Relaxed structures: amorphous Sb40Se32Te28

A learned potential made each cell by melting and quenching, and DFT then relaxed it at 0 K.

A cell of the glass, with its volume free (Sb40Se32Te28), relaxed in r2SCAN+rVV10:
100
Lattice="14.8739 0 0 0 14.8739 0 0 0 14.8739" pbc="T T T"
Sb 2.097 3.984 0.245
Te 5.913 0.45 0.348
Te 11.372 5.002 0.822
Sb 2.826 14.731 0.826
Se 4.379 4.994 0.922
Se 7.218 11.95 1.003
Se 8.597 7.975 1.083
Se 0.627 5.937 1.335
Te 1.926 9.318 1.301
Te 11.624 12.966 1.37
Sb 4.575 10.632 1.537
Se 0.35 14.172 1.498
Sb 9.24 10.478 1.557
Sb 14.119 11.347 1.55
Sb 11.381 2.166 1.986
Se 2.54 2.132 2.42
Se 13.971 2.612 2.389
Te 12.691 8.897 2.381
Te 8.296 0.844 2.625
Sb 13.478 5.077 2.813
Sb 4.979 3.041 3.009
Sb 2.991 6.712 3.063
Sb 10.073 7.074 3.145
Te 4.006 12.827 3.468
Sb 8.594 4.549 3.581
Te 12.121 14.535 3.747
Te 5.093 8.677 3.879
Sb 1.249 13.8 3.931
Se 14.68 11.616 4.125
Se 10.805 3.395 4.343
Sb 10.881 10.894 4.509
Se 9.067 9.031 4.74
Sb 2.595 10.01 4.666
Se 1.234 7.769 4.78
Te 4.133 4.8 4.996
Sb 9.613 14.867 5.067
Te 5.366 0.861 5.185
Se 0.438 4.52 5.608
Se 9.047 12.414 5.745
Te 11.574 6.499 6.043
Te 14.126 1.16 6.12
Te 7.799 5.163 6.244
Sb 5.999 10.85 6.236
Se 12.521 10.144 6.411
Sb 2.863 1.158 6.614
Se 2.171 13.542 6.891
Sb 14.664 6.502 7.17
Te 3.481 10.107 7.428
Sb 5.992 2.993 7.458
Sb 10.314 4.412 7.547
Se 11.224 0.407 7.573
Sb 10.759 8.72 7.67
Se 7.185 9.084 7.748
Sb 13.289 13.726 7.698
Sb 0.458 3.098 7.832
Se 6.201 13.024 7.779
Se 8.075 2.073 8.666
Se 13.443 4.692 8.721
Se 2.022 6.163 8.715
Sb 3.853 12.929 8.839
Te 4.022 1.114 9.213
Sb 9.49 14.009 9.154
Se 9.353 6.064 9.442
Te 5.736 5.297 9.489
Te 12.765 8.064 9.664
Sb 7.493 10.803 9.657
Te 11.231 11.898 9.68
Te 14.5 14.841 10.094
Te 0.923 10.408 10.176
Se 5.122 10.513 10.733
Sb 7.754 3.809 10.806
Sb 0.618 5.966 10.864
Se 10.46 0.758 10.989
Te 0.808 3.186 11.334
Se 11.585 3.977 11.435
Sb 11.037 6.516 11.418
Sb 1.524 12.876 11.49
Te 8.479 8.89 11.599
Sb 12.289 14.057 11.845
Sb 6.136 7.261 11.892
Sb 13.501 10.356 11.856
Te 7.527 13.667 11.912
Se 5.505 2.858 12.246
Sb 4.854 0.188 12.527
Te 2.775 6.129 12.809
Se 7.833 5.638 13.095
Sb 6.413 11.21 13.069
Sb 13.52 3.749 13.175
Se 2.294 0.949 13.433
Se 14.038 8.337 13.436
Se 14.757 12.265 13.373
Sb 2.811 8.945 13.459
Se 9.111 2.267 13.755
Te 3.797 12.226 13.835
Te 10.726 10.92 13.942
Te 13.035 1.118 13.969
Se 5.274 8.651 14.299
Sb 6.841 3.35 14.473
Sb 11.686 8.259 14.652
Sb 8.633 14.696 14.663

A cell of the glass, with its volume free (Sb40Se32Te28), relaxed in r2SCAN+rVV10:
100
Lattice="14.91 0 0 0 14.91 0 0 0 14.91" pbc="T T T"
Te 8.304 11.311 0.038
Te 10.716 0.452 0.166
Te 9.083 4.52 0.285
Te 0.585 9.039 0.703
Te 11.404 7.926 0.784
Sb 2.263 0.57 0.868
Te 5.489 0.061 1.246
Sb 0.386 6.278 1.276
Te 0.103 2.578 1.383
Se 6.806 7.176 1.412
Sb 10.94 12.929 1.68
Te 4.853 3.996 1.897
Sb 11.404 4.559 1.909
Sb 13.086 9.772 2.053
Se 3.81 11.136 2.137
Sb 8.593 1.434 2.158
Sb 8.754 8.883 2.401
Sb 6.237 12.364 2.524
Se 13.253 13.515 2.858
Sb 7.142 5.178 3.036
Se 2.118 6.574 3.297
Sb 4.845 8.688 3.275
Se 10.724 2.433 3.352
Sb 4.845 1.647 3.495
Te 8.951 13.931 3.639
Sb 13.616 1.115 3.752
Se 13.649 8.046 3.921
Se 10.573 10.591 3.991
Se 6.957 9.981 4.098
Sb 1.818 4.118 4.172
Se 9.712 6.998 4.178
Se 14.092 4.241 4.468
Te 1.36 0.445 4.649
Se 7.129 2.204 4.553
Sb 2.94 11.834 4.669
Se 5.193 13.169 4.848
Te 5.761 6.427 5.255
Sb 11.762 8.849 5.527
Se 3.675 9.498 5.571
Sb 11.608 12.877 5.559
Sb 1.141 7.43 6.314
Sb 8.357 6.834 6.418
Te 13.612 11.038 6.418
Se 11.251 4.289 6.563
Te 12.724 0.56 6.701
Sb 6.999 0.122 6.755
Se 4.487 0.981 6.879
Te 2.273 4.793 6.91
Sb 13.85 4.223 7.105
Se 8.474 9.308 7.127
Sb 0.338 14.217 7.105
Se 13.825 6.813 7.637
Sb 5.513 11.288 7.653
Se 3.052 12.303 7.703
Se 10.204 12.515 7.779
Sb 5.674 3.533 7.933
Se 7.902 2.14 8.167
Se 1.908 8.881 8.319
Se 1.28 0.955 8.856
Sb 11.739 10.766 8.909
Sb 10.455 4.182 9.003
Sb 3.818 14.625 9.113
Te 6.648 13.421 9.207
Se 6.98 5.465 9.532
Te 11.027 6.892 9.726
Sb 8.132 8.579 9.699
Te 5.331 9.443 9.871
Te 13.781 12.381 10.079
Sb 12.903 0.616 10.216
Te 4.505 2.537 10.308
Te 12.881 3.553 10.329
Sb 0.576 7.832 10.268
Te 2.402 5.696 10.515
Se 10.325 0.649 10.742
Te 9.348 11.017 10.764
Sb 7.231 2.777 11.362
Se 1.799 10.005 11.404
Sb 5.726 6.253 11.731
Se 12.848 9.023 11.85
Sb 1.173 14.276 12.326
Sb 0.987 4.242 12.535
Sb 10.406 6.525 12.468
Se 7.925 7.535 12.641
Sb 14.278 11.018 12.569
Se 13.817 0.58 12.675
Te 10.122 3.671 12.655
Sb 6.477 10.584 12.66
Sb 9.63 13.988 12.729
Te 4.56 12.698 12.816
Te 7.139 0.406 12.936
Te 2.989 1.44 13.175
Se 6.096 4.182 13.284
Te 13.621 5.84 13.45
Sb 10.551 9.871 13.376
Sb 2.927 10.596 13.783
Se 4.891 8.895 13.9
Se 12.003 11.944 13.912
Sb 12.8 3.287 14.533
Te 2.524 5.465 14.539
Se 1.054 13.38 14.809

A cell of the glass, with its volume free (Sb40Se32Te28), relaxed in r2SCAN+rVV10:
100
Lattice="14.9158 0 0 0 14.9158 0 0 0 14.9158" pbc="T T T"
Te 14.148 11.641 0.093
Se 1.701 2.433 0.161
Te 3.06 13.343 0.269
Sb 13.025 4.912 0.552
Sb 11.276 12.061 0.799
Sb 4.732 2.133 0.863
Se 1.865 5.967 0.944
Te 7.601 2.604 0.994
Se 2.116 9.914 1.122
Sb 4.52 6.199 1.216
Se 7.631 8.128 1.343
Sb 0.211 14.063 1.304
Sb 11.181 1.444 1.38
Se 13.597 8.018 1.474
Sb 10.255 8.078 1.595
Te 8.487 13.138 1.773
Sb 4.355 9.59 2.329
Se 12.625 14.606 2.539
Te 4.048 14.838 2.526
Sb 14.809 10.454 2.733
Te 4.385 3.957 2.995
Sb 8.566 1.126 3.274
Se 0.51 2.589 3.308
Te 11.563 3.577 3.326
Se 0.569 12.961 3.636
Te 11.944 10.908 3.673
Sb 14.108 6.606 3.838
Se 4.309 11.569 4.031
Se 8.021 5.2 4.125
Se 3.596 7.833 4.099
Sb 9.432 12.337 4.371
Se 11.605 6.779 4.544
Sb 6.098 0.781 4.825
Sb 13.41 2.08 4.905
Sb 1.653 4.287 4.907
Se 14.778 8.653 5.163
Se 10.358 14.603 5.246
Sb 9.142 3.18 5.266
Te 8.872 9.059 5.428
Sb 2.353 11.16 5.732
Te 6.759 13.084 5.747
Sb 5.317 8.875 5.792
Sb 11.895 9.042 5.826
Sb 1.386 0.355 6.074
Sb 8.33 6.49 6.361
Te 3.178 2.458 6.455
Te 14.155 4.306 6.541
Se 7.098 2.106 6.83
Se 5.788 6.583 6.87
Te 3.18 13.43 7.159
Se 10.272 11.976 7.498
Sb 8.728 14.155 7.524
Se 3.636 9.754 7.573
Se 14.129 11.282 7.674
Sb 12.982 13.617 7.956
Te 11.188 2.035 8.182
Se 3.083 5.887 8.3
Sb 10.576 4.84 8.414
Se 14.505 7.609 8.395
Te 0.166 0.65 8.69
Sb 8.68 10.255 8.83
Se 10.579 8.258 8.857
Te 6.613 12.78 9.266
Se 8.208 4.475 9.524
Sb 0.447 9.763 9.546
Sb 0.878 5.787 9.711
Sb 4.279 1.53 9.84
Sb 8.313 1.923 10.065
Te 6.533 7.931 10.202
Se 12.128 13.816 10.431
Sb 4.513 5.835 10.488
Sb 12.486 1.504 10.668
Te 12.234 5.182 10.687
Sb 1.194 13.233 10.652
Se 3.655 14.067 10.912
Se 2.452 2.927 11.03
Sb 11.261 7.847 11.325
Te 9.625 10.958 11.393
Se 6.139 1.989 11.608
Te 2.377 7.418 11.598
Sb 8.082 13.323 11.571
Te 13.594 9.654 11.715
Sb 4.767 10.782 11.959
Te 10.07 2.289 12.322
Te 8.124 6.986 12.257
Te 2.096 11.309 12.734
Te 0.132 14.875 12.718
Sb 2.792 0.727 13.31
Se 14.221 5.718 13.294
Sb 2.196 4.44 13.505
Te 6.191 12.722 13.541
Se 11.3 13.724 13.657
Te 5.122 4.743 13.818
Se 4.94 8.934 13.778
Sb 7.603 9.308 13.926
Sb 9.115 0.173 14.226
Se 12.834 2.464 14.51
Sb 0.554 7.856 14.47
Se 10.712 9.714 14.489
Te 10.349 5.704 14.912

A cell of the glass, with its volume free (Sb40Se32Te28), relaxed in r2SCAN+rVV10:
100
Lattice="14.8752 0 0 0 14.8752 0 0 0 14.8752" pbc="T T T"
Sb 0.633 5.654 0.072
Te 10.137 10.861 0.136
Se 7.289 7.551 0.397
Sb 14.768 12.977 0.381
Se 8.465 14.539 0.384
Sb 13.348 2.209 0.578
Te 6.016 4.012 0.931
Te 2.516 11.872 1.008
Te 3.203 7.712 1.292
Sb 10.748 13.391 1.286
Se 6.122 10.92 1.418
Se 0.49 0.383 1.459
Se 4.412 0.531 1.743
Sb 9.379 2.909 1.942
Se 9.894 5.484 1.901
Te 13.564 4.622 2.035
Se 2.02 3.405 2.313
Sb 7.346 5.97 2.48
Sb 14.732 9.246 2.46
Te 13.355 11.785 2.591
Sb 8.179 9.99 2.744
Sb 4.243 10.077 3.141
Sb 6.684 13.551 3.05
Sb 2.653 13.986 3.133
Te 11.522 1.483 3.186
Sb 4.403 3.171 3.34
Sb 1.476 5.646 3.584
Te 12.815 7.779 3.881
Se 8.801 12.225 3.988
Se 3.938 5.547 4.544
Se 7.043 0.796 4.618
Te 6.325 8.86 4.718
Te 4.582 12.556 4.801
Te 8.865 3.809 5.154
Sb 11.735 3.816 5.174
Te 1.863 8.866 5.319
Te 2.882 1.274 5.373
Sb 0.715 11.641 5.498
Se 14.586 14.792 5.477
Se 0.268 5.002 5.835
Sb 9.049 6.598 5.757
Sb 14.085 7.95 6.453
Sb 12.176 14.782 6.51
Sb 5.35 0.852 6.677
Te 13.205 10.784 6.688
Se 5.719 3.392 6.783
Sb 4.213 7.549 7.013
Sb 8.722 13.951 6.973
Sb 2.303 3.958 7.179
Se 11.944 2.366 7.295
Te 11.392 6.146 7.286
Te 2.212 12.227 7.814
Sb 0.915 0.216 7.86
Te 7.108 6.569 7.896
Te 6.467 12.483 7.886
Sb 8.288 10.359 8.082
Se 10.211 12.085 8.148
Se 4.453 9.711 8.496
Se 0.471 2.82 8.645
Sb 7.655 3.663 8.554
Se 8.662 0.946 8.881
Te 2.941 6.027 9.078
Te 13.255 14.283 9.065
Se 0.737 8.757 9.346
Te 11.647 8.858 9.478
Sb 14.656 11.265 9.628
Se 4.128 1.516 9.72
Se 13.955 5.305 10.066
Sb 5.613 8.324 10.376
Sb 9.425 7.345 10.555
Sb 5.628 3.599 10.716
Se 7.743 9.891 10.67
Sb 6.926 14.649 10.669
Sb 2.993 13.229 10.87
Se 9.926 4.632 10.956
Sb 2.198 2.704 11.133
Sb 14.181 7.671 11.173
Se 12.385 1.998 11.263
Te 12.324 10.748 11.427
Te 9.245 13.127 11.419
Te 0.947 0.185 11.632
Se 6.87 6.052 11.908
Se 1.31 11.522 11.904
Sb 12.46 4.508 12.067
Te 7.306 2.019 12.397
Se 1.72 6.876 12.434
Sb 10.468 0.982 12.822
Se 10.283 7.685 12.986
Te 4.883 9.416 12.963
Te 4.957 13.411 12.969
Sb 8.965 5.442 13.402
Se 3.587 2.668 13.512
Se 14.801 3.567 13.472
Sb 7.976 12.365 13.827
Sb 1.998 9.085 13.883
Se 12.169 14.128 14.046
Sb 5.114 6.681 14.081
Sb 3.004 0.322 14.305
Se 10.78 3.077 14.481
Te 13.915 8.244 14.789

A cell of the glass, with its volume free (Sb40Se32Te28), relaxed in r2SCAN+rVV10:
100
Lattice="14.9459 0 0 0 14.9459 0 0 0 14.9459" pbc="T T T"
Sb 3.493 8.06 0.293
Se 7.846 14.13 0.303
Te 1.475 3.143 0.378
Se 4.89 11.992 0.433
Sb 11.328 14.621 0.493
Se 1.918 14.586 0.561
Se 6.026 8.334 0.821
Te 11.37 9.97 1.074
Se 13.246 1.278 1.333
Sb 2.367 11.82 1.33
Sb 10.867 4.166 1.42
Se 3.377 5.7 1.423
Sb 5.567 14.364 1.502
Se 14.317 6.54 1.639
Se 9.287 2.103 1.698
Se 8.2 10.623 1.825
Te 9.227 6.347 2.253
Se 2.758 9.27 2.532
Sb 5.672 10.205 2.595
Te 5.512 2.758 2.881
Te 14.308 12.388 2.936
Te 0.816 3.383 3.121
Sb 0.766 14.91 3.055
Sb 9.177 12.852 3.166
Sb 1.611 6.153 3.269
Sb 5.98 5.709 3.583
Se 11.682 3.902 3.95
Sb 9.267 9.155 3.997
Sb 12.33 6.407 4.12
Te 6.616 13.629 4.051
Te 3.05 13.782 4.244
Te 10.871 0.218 4.497
Se 14.089 9.252 4.685
Sb 1.128 11.201 4.834
Sb 7.326 2.254 4.998
Te 6.664 8.44 4.952
Se 7.862 4.803 5.186
Sb 3.442 2.673 5.251
Se 9.542 11.411 5.37
Te 3.811 5.531 5.5
Se 14.298 0.508 5.742
Se 14.191 5.608 5.813
Sb 12.736 13.34 5.814
Te 10.494 7.418 6.314
Sb 0.382 7.865 6.488
Se 5.466 2.001 6.827
Sb 5.244 11.808 7.027
Sb 12.004 9.724 7.114
Se 0.229 12.021 7.124
Sb 10.286 0.914 7.236
Sb 1.287 14.53 7.322
Te 1.34 2.841 7.422
Se 11.907 2.924 7.43
Sb 9.786 4.315 8.159
Te 7.347 13.284 8.16
Se 11.794 13.993 8.229
Se 5.185 9.5 8.286
Sb 7.458 8.121 8.392
Te 6.183 5.584 8.525
Se 13.851 8.59 8.526
Se 3.599 12.685 8.902
Sb 3.144 4.021 9.206
Se 1.867 6.287 9.185
Te 10.313 10.577 9.296
Sb 5.194 14.672 9.577
Sb 14.634 0.146 9.712
Te 10.937 6.049 10.03
Te 9.12 2.4 10.198
Te 14.546 12.371 10.421
Sb 14.475 5.928 10.526
Sb 4.045 8.141 10.705
Se 1.768 9.427 10.749
Se 14.447 3.404 10.987
Se 7.434 8.157 11.008
Sb 6.855 11.351 11.031
Te 2.147 0.379 11.219
Sb 6.689 5.197 11.386
Sb 9.95 8.998 11.631
Te 5.329 2.608 11.773
Sb 2.091 3.153 11.78
Sb 10.916 3.784 11.921
Sb 12.169 12.352 11.937
Sb 2.703 11.494 12.011
Se 12.79 9.774 12.079
Te 6.07 13.833 12.116
Se 4.898 10.021 12.47
Te 4.296 6.095 12.747
Se 8.827 11.152 12.734
Te 10.922 0.595 12.842
Te 0.658 6.682 13.05
Te 8.972 4.802 13.681
Se 11.893 6.839 13.894
Se 1.404 10.672 14.125
Sb 14.805 0.681 14.254
Sb 8.167 1.737 14.274
Sb 13.519 8.832 14.488
Te 13.412 12.875 14.465
Te 5.4 2.668 14.568
Sb 14.123 4.846 14.612
Sb 9.711 7.96 14.879

A cell of the glass, with its volume free (Sb40Se32Te28), relaxed in r2SCAN+rVV10:
100
Lattice="14.7526 0 0 0 14.7526 0 0 0 14.7526" pbc="T T T"
Se 4.496 0.677 0.09
Sb 12.966 6.331 0.094
Sb 5.878 3.862 0.589
Sb 2.97 12.798 0.619
Sb 2.119 4.743 0.821
Sb 11.19 14.724 0.868
Te 9.582 6.067 1.477
Te 12.515 2.458 1.557
Se 1.621 10.649 1.621
Sb 6.976 11.493 1.567
Se 8.562 2.143 1.719
Sb 6.64 6.472 1.729
Te 3.555 7.196 1.933
Se 3.95 3.456 2.448
Te 14.104 8.164 2.379
Te 12.165 10.071 2.554
Sb 14.101 12.505 2.556
Te 1.274 0.002 2.734
Se 8.566 13.227 2.707
Te 4.726 12.807 2.855
Sb 9.682 3.87 3.529
Te 0.471 4.618 3.6
Se 7.474 9.754 3.557
Se 12.212 13.848 3.89
Sb 5.912 1.632 3.985
Sb 13.303 1.444 4.19
Sb 4.944 9.397 4.161
Sb 3.404 5.746 4.367
Te 7.149 4.069 4.835
Sb 7.53 12.59 5.006
Sb 14.415 6.798 5.202
Te 0.458 11.348 5.179
Sb 2.117 13.831 5.292
Se 2.027 7.888 5.37
Te 3.471 2.061 5.487
Se 5.5 7.264 5.517
Sb 10.382 8.727 5.669
Te 11.004 2.054 5.834
Te 10.699 5.906 5.909
Se 6.859 0.207 6.014
Se 9.897 12.514 6.164
Te 4.828 10.992 6.543
Se 0.232 0.308 6.715
Sb 13.411 12.814 7.032
Te 0.756 4.779 7.242
Te 8.196 8.908 7.506
Te 12.358 9.58 7.501
Sb 9.408 14.688 7.581
Se 4.954 4.745 7.936
Sb 8.523 5.613 8.001
Sb 4.618 1.785 8.096
Sb 2.836 6.705 8.157
Sb 1.881 10.847 8.232
Sb 5.107 8.833 8.279
Se 8.36 3.024 8.436
Se 3.951 13.885 8.395
Se 0.714 8.469 8.572
Sb 12.557 2.088 8.758
Sb 9.286 11.041 9.039
Se 11.593 14.301 9.062
Se 7.714 13.105 9.167
Te 13.752 5.085 9.326
Se 14.589 12.1 9.31
Se 2.514 2.515 9.473
Sb 1.475 0.072 9.635
Se 10.338 5.728 9.905
Sb 10.218 3.138 10.314
Te 3.769 10.331 10.348
Se 6.774 6.798 10.401
Sb 5.04 4.811 10.549
Sb 11.838 8.908 10.522
Se 2.848 6.24 10.741
Sb 5.018 13.369 10.779
Te 6.255 1.278 11.082
Sb 14.622 8.062 11.083
Te 13.941 1.209 11.221
Te 7.952 9.999 11.35
Se 11.997 11.317 11.519
Sb 0.234 3.799 11.977
Se 2.61 14.002 11.958
Te 0.577 10.476 12.396
Sb 9.247 12.339 12.411
Sb 8.385 6.761 12.525
Te 12.322 4.456 12.583
Sb 3.359 1.833 12.819
Se 7.772 4.194 12.991
Te 10.214 0.811 13.067
Se 11.577 8.07 13.431
Se 6.864 12.947 13.535
Se 4.028 4.701 13.655
Sb 7.031 0.759 13.786
Se 0.591 6.417 13.787
Se 4.288 11.011 13.907
Te 6.428 8.011 14.148
Sb 12.411 10.622 14.131
Sb 2.376 9.278 14.25
Te 0.93 2.168 14.403
Te 13.535 13.518 14.523
Sb 9.869 3.464 14.579
Se 9.96 11.427 14.744
